Relaxed structures: Fm-3m BaF2(110) on Pmn21 Cu2MgSiS4(010)

5 cells of BaF2(110) on 3 of Cu2MgSiS4(010), with [001] along [001]; the film is strained by +3.5% and +0.0% in the plane and −1.3% along its normal. The learned potential PET-MAD placed the film on the substrate, for up to three pairs of terminations. DFT then relaxed up to 6 Å on each side of the interface, with the rest of the substrate held and the rest of the film rigid, and the same atoms of each slab alone.

The interface (45 Ba, 36 Cu, 90 F, 18 Mg, 72 S and 18 Si atoms), relaxed in r2SCAN+rVV10:
279
Lattice="6.1539 0 0 0 22.5205 0 0 0 50.4" pbc="T T F"
S 0.742 1.722 6.885
S 0.742 5.784 6.887
S 0.742 9.229 6.885
S 0.742 13.29 6.887
S 0.742 16.735 6.885
S 0.742 20.797 6.887
Cu 2.822 1.859 7.603
Cu 2.821 5.642 7.608
Cu 2.822 9.366 7.603
Cu 2.821 13.149 7.608
Cu 2.822 16.873 7.603
Cu 2.821 20.655 7.608
S 4.043 -0.002 7.793
S 4.043 7.505 7.793
S 4.043 15.012 7.793
Si 0.052 0 7.921
Si 0.052 7.506 7.921
Si 0.052 15.013 7.921
Mg 0.133 3.753 8.117
Mg 0.133 11.259 8.117
Mg 0.133 18.766 8.117
S 3.796 3.752 8.269
S 3.796 11.258 8.269
S 3.796 18.765 8.269
S 0.677 0.004 9.997
S 0.677 7.51 9.997
S 0.677 15.017 9.997
Mg 3.14 0.002 10.096
Mg 3.14 7.508 10.096
Mg 3.14 15.015 10.096
Si 3.122 3.755 10.308
Si 3.122 11.262 10.308
Si 3.122 18.768 10.308
S 0.988 3.755 10.411
S 0.988 11.262 10.411
S 0.988 18.768 10.411
Cu 0.01 1.832 11.176
Cu 0.008 5.68 11.173
Cu 0.01 9.339 11.176
Cu 0.008 13.186 11.173
Cu 0.01 16.846 11.176
Cu 0.008 20.693 11.173
S 3.891 2.024 11.302
S 3.89 5.487 11.301
S 3.891 9.531 11.302
S 3.89 12.994 11.301
S 3.891 17.037 11.302
S 3.89 20.501 11.301
S 0.801 1.72 13.346
S 0.801 5.787 13.346
S 0.801 9.226 13.346
S 0.801 13.294 13.346
S 0.801 16.733 13.346
S 0.801 20.801 13.346
Cu 3.069 1.895 13.449
Cu 3.069 5.612 13.449
Cu 3.069 9.402 13.449
Cu 3.069 13.119 13.449
Cu 3.069 16.909 13.449
Cu 3.069 20.625 13.449
S 4.064 0 14.263
S 4.064 7.507 14.263
S 4.064 15.014 14.263
Si 0.047 0 14.37
Si 0.047 7.507 14.37
Si 0.047 15.014 14.37
Mg 0.06 3.753 14.514
Mg 0.06 11.26 14.514
Mg 0.06 18.767 14.514
S 3.762 3.753 14.609
S 3.762 11.26 14.609
S 3.762 18.767 14.609
S 0.685 0 16.41
S 0.685 7.507 16.41
S 0.685 15.014 16.41
Mg 3.137 0 16.505
Mg 3.137 7.507 16.505
Mg 3.137 15.014 16.505
Si 3.124 3.753 16.649
Si 3.124 11.26 16.649
Si 3.124 18.767 16.649
S 0.987 3.753 16.756
S 0.987 11.26 16.756
S 0.987 18.767 16.756
Cu 6.146 1.858 17.57
Cu 6.146 5.648 17.57
Cu 6.146 9.365 17.57
Cu 6.146 13.155 17.57
Cu 6.146 16.872 17.57
Cu 6.146 20.662 17.57
S 3.878 2.034 17.672
S 3.878 5.473 17.672
S 3.878 9.54 17.672
S 3.878 12.98 17.672
S 3.878 17.047 17.672
S 3.878 20.487 17.672
S 0.779 1.765 19.732
S 0.779 5.745 19.732
S 0.816 9.201 19.728
S 0.817 13.31 19.73
S 0.817 16.722 19.73
S 0.816 20.831 19.728
Cu 3.038 1.911 19.808
Cu 3.038 5.599 19.808
Cu 3.072 9.433 19.827
Cu 3.072 20.597 19.826
Cu 3.109 13.224 19.869
Cu 3.109 16.806 19.869
S 4.067 0.009 20.522
S 4.067 7.501 20.524
Si 0.034 0.035 20.729
Si 0.034 7.476 20.728
Si 0.031 15.016 20.769
Mg 0.092 11.254 20.873
S 4.056 15.016 20.947
Mg 0.093 18.778 20.873
S 3.673 3.755 20.975
Mg 6.118 3.755 20.96
S 3.78 11.269 20.961
S 3.78 18.762 20.96
Mg 3.133 0.154 22.726
Mg 3.135 7.359 22.73
S 0.662 0.096 22.787
S 0.664 7.418 22.785
S 0.826 15.016 22.781
Si 3.037 3.755 23.025
Si 3.229 11.121 23.026
Si 3.23 18.915 23.025
S 0.866 3.758 23.212
S 1.052 11.223 23.179
S 1.053 18.81 23.177
Cu 5.987 9.401 23.425
Cu 6.007 13.124 23.351
Cu 6.009 16.909 23.352
Cu 5.988 20.632 23.43
Mg 3.224 15.02 23.622
Cu 5.937 1.868 23.933
Cu 5.938 5.649 23.933
S 3.845 9.325 23.972
S 3.845 20.711 23.969
S 3.703 2.061 24.087
S 3.705 5.449 24.088
S 4.008 12.719 24.171
S 4.011 17.32 24.172
F 2.604 15.023 25.433
F 0.027 1.504 25.981
F 0.028 6.031 25.978
F 6.138 10.48 26.376
Ba 1.362 12.717 26.405
Ba 1.364 17.343 26.405
F 6.14 19.583 26.371
Ba 1.627 3.772 26.488
Ba 1.532 8.344 26.474
F 6.148 15.031 26.453
Ba 1.536 21.719 26.474
F 2.736 10.59 26.706
F 2.737 19.471 26.709
F 2.626 1.465 26.97
F 2.632 6.08 26.959
F 3.01 12.949 28.401
F 3.011 17.113 28.402
Ba 4.659 1.503 28.464
F 0.023 3.773 28.452
Ba 4.657 6.041 28.464
F 3.145 8.33 28.54
F 6.142 8.269 28.493
Ba 4.588 10.551 28.456
F 6.077 12.786 28.538
Ba 4.619 15.032 28.504
F 6.078 17.278 28.536
Ba 4.591 19.513 28.455
F 3.149 21.733 28.54
F 6.144 21.794 28.492
F 3.227 3.773 28.559
F 0.072 1.527 30.637
F 3.106 1.51 30.631
Ba 1.591 3.772 30.649
F 0.071 6.018 30.637
F 3.106 6.034 30.631
F 0.046 10.529 30.636
F 0.023 15.033 30.613
F 0.047 19.537 30.636
Ba 1.57 8.279 30.655
F 3.059 10.569 30.651
Ba 1.552 12.778 30.655
F 3.057 15.032 30.67
Ba 1.553 17.287 30.655
F 3.06 19.496 30.65
Ba 1.572 21.786 30.654
Ba 4.646 1.521 32.792
F 0.005 3.774 32.793
F 3.133 3.771 32.792
Ba 4.646 6.025 32.792
F 0.005 8.278 32.793
F 3.133 8.275 32.792
Ba 4.646 10.529 32.792
F 0.005 12.782 32.793
F 3.133 12.78 32.792
Ba 4.646 15.033 32.792
F 0.005 17.286 32.793
F 3.133 17.284 32.792
Ba 4.646 19.537 32.792
F 0.005 21.79 32.793
F 3.133 21.788 32.792
F 0.056 1.519 34.941
F 3.081 1.522 34.941
Ba 1.569 3.773 34.941
F 0.056 6.023 34.941
F 3.081 6.026 34.941
Ba 1.569 8.277 34.941
F 0.056 10.527 34.941
F 3.081 10.53 34.941
Ba 1.569 12.781 34.941
F 0.056 15.032 34.941
F 3.081 15.034 34.941
Ba 1.569 17.285 34.941
F 0.056 19.536 34.941
F 3.081 19.538 34.941
Ba 1.569 21.789 34.941
Ba 4.646 1.521 37.089
F 0.005 3.774 37.09
F 3.133 3.771 37.089
Ba 4.646 6.025 37.089
F 0.005 8.278 37.09
F 3.133 8.275 37.089
Ba 4.646 10.529 37.089
F 0.005 12.782 37.09
F 3.133 12.78 37.089
Ba 4.646 15.033 37.089
F 0.005 17.286 37.09
F 3.133 17.284 37.089
Ba 4.646 19.537 37.089
F 0.005 21.79 37.09
F 3.133 21.788 37.089
Ba 1.569 3.773 39.225
Ba 1.569 8.277 39.225
Ba 1.569 12.781 39.225
Ba 1.569 17.285 39.225
Ba 1.569 21.79 39.225
F 0.054 1.518 39.259
F 3.089 1.519 39.261
F 0.054 6.022 39.259
F 3.089 6.023 39.261
F 0.054 10.526 39.259
F 3.089 10.527 39.261
F 0.054 15.03 39.259
F 3.089 15.031 39.261
F 0.054 19.534 39.259
F 3.089 19.535 39.261
F 0.016 3.769 41.397
F 3.123 3.768 41.396
F 0.016 8.273 41.397
F 3.123 8.272 41.396
F 0.016 12.777 41.397
F 3.123 12.776 41.396
F 0.016 17.281 41.397
F 3.123 17.28 41.396
F 0.016 21.785 41.397
F 3.123 21.784 41.396
Ba 4.647 1.516 41.476
Ba 4.647 6.02 41.476
Ba 4.647 10.524 41.476
Ba 4.647 15.028 41.476
Ba 4.647 19.532 41.476
Ba 1.57 3.764 43.41
Ba 1.57 8.268 43.41
Ba 1.57 12.772 43.41
Ba 1.57 17.276 43.41
Ba 1.57 21.78 43.41
F 0.178 1.512 43.483
F 2.96 1.512 43.481
F 0.178 6.016 43.483
F 2.96 6.016 43.481
F 0.178 10.52 43.483
F 2.96 10.52 43.481
F 0.178 15.024 43.483
F 2.96 15.024 43.481
F 0.178 19.529 43.483
F 2.96 19.529 43.481

The strained slab of Fm-3m BaF2(110) alone (45 Ba and 90 F atoms), relaxed in r2SCAN+rVV10:
135
Lattice="6.1539 0 0 0 22.5205 0 0 0 30.24" pbc="T T F"
F 0.155 1.522 6.6
F 2.961 1.523 6.599
F 0.156 6.027 6.601
F 2.96 6.026 6.6
F 0.155 10.531 6.6
F 2.959 10.532 6.601
F 0.155 15.036 6.601
F 2.959 15.035 6.599
F 0.155 19.539 6.599
F 2.96 19.539 6.6
Ba 1.558 3.774 6.656
Ba 1.558 8.279 6.657
Ba 1.557 12.784 6.656
Ba 1.558 17.287 6.656
Ba 1.559 21.791 6.656
Ba 4.635 1.523 8.605
Ba 4.635 6.028 8.605
Ba 4.634 10.533 8.605
Ba 4.634 15.037 8.606
Ba 4.636 19.54 8.604
F 0.002 3.775 8.675
F 3.115 3.775 8.675
F 0.001 8.28 8.675
F 3.114 8.279 8.675
F 0.001 12.784 8.675
F 3.114 12.785 8.675
F 0.002 17.288 8.675
F 3.115 17.287 8.675
F 0.002 21.791 8.674
F 3.115 21.792 8.675
F 0.045 1.525 10.816
F 3.07 1.525 10.816
Ba 1.557 3.778 10.844
F 0.045 6.03 10.816
F 3.069 6.029 10.816
Ba 1.557 8.282 10.844
F 0.045 10.534 10.816
F 3.07 10.534 10.816
Ba 1.557 12.786 10.845
F 0.044 15.038 10.816
F 3.069 15.038 10.816
Ba 1.557 17.291 10.845
F 0.044 19.542 10.816
F 3.07 19.542 10.816
Ba 1.557 21.794 10.845
Ba 4.634 1.527 12.976
F 3.12 3.778 12.975
F 6.146 3.78 12.976
Ba 4.634 6.032 12.976
F 3.12 8.282 12.975
F 6.146 8.285 12.976
Ba 4.634 10.536 12.976
F 3.12 12.786 12.975
F 6.146 12.789 12.976
Ba 4.634 15.04 12.976
F 3.12 17.291 12.975
F 6.146 17.293 12.976
Ba 4.634 19.544 12.976
F 3.12 21.795 12.975
F 6.146 21.797 12.976
F 0.043 1.526 15.124
F 3.069 1.528 15.124
Ba 1.557 3.779 15.124
F 0.043 6.03 15.124
F 3.069 6.033 15.124
Ba 1.557 8.284 15.124
F 0.043 10.534 15.124
F 3.069 10.537 15.124
Ba 1.557 12.788 15.124
F 0.043 15.039 15.124
F 3.069 15.041 15.124
Ba 1.557 17.292 15.124
F 0.043 19.543 15.124
F 3.069 19.545 15.124
Ba 1.557 21.796 15.124
Ba 4.634 1.527 17.273
F 3.12 3.778 17.272
F 6.146 3.78 17.273
Ba 4.634 6.032 17.273
F 3.12 8.282 17.272
F 6.146 8.285 17.273
Ba 4.634 10.536 17.273
F 3.12 12.786 17.272
F 6.146 12.789 17.273
Ba 4.634 15.04 17.273
F 3.12 17.291 17.272
F 6.146 17.293 17.273
Ba 4.634 19.544 17.273
F 3.12 21.795 17.272
F 6.146 21.797 17.273
F 0.042 1.525 19.443
F 3.076 1.526 19.444
Ba 1.557 3.78 19.408
F 0.042 6.029 19.443
F 3.076 6.029 19.444
Ba 1.557 8.284 19.408
F 0.042 10.533 19.443
F 3.076 10.534 19.444
Ba 1.557 12.788 19.408
F 0.042 15.037 19.443
F 3.076 15.038 19.444
Ba 1.557 17.292 19.408
F 0.042 19.541 19.443
F 3.076 19.542 19.444
Ba 1.557 21.796 19.408
F 0.004 3.776 21.58
F 3.111 3.775 21.579
F 0.004 8.28 21.58
F 3.111 8.279 21.579
F 0.004 12.784 21.58
F 3.111 12.783 21.579
F 0.004 17.288 21.58
F 3.111 17.287 21.579
F 0.004 21.792 21.58
F 3.111 21.791 21.579
Ba 4.635 1.523 21.659
Ba 4.635 6.027 21.659
Ba 4.635 10.531 21.659
Ba 4.635 15.035 21.659
Ba 4.635 19.539 21.659
Ba 1.558 3.771 23.593
Ba 1.558 8.275 23.593
Ba 1.558 12.779 23.593
Ba 1.558 17.283 23.593
Ba 1.558 21.787 23.593
F 0.166 1.519 23.666
F 2.947 1.519 23.664
F 0.166 6.023 23.666
F 2.947 6.023 23.664
F 0.166 10.527 23.666
F 2.947 10.527 23.664
F 0.166 15.031 23.666
F 2.947 15.031 23.664
F 0.166 19.535 23.666
F 2.947 19.535 23.664
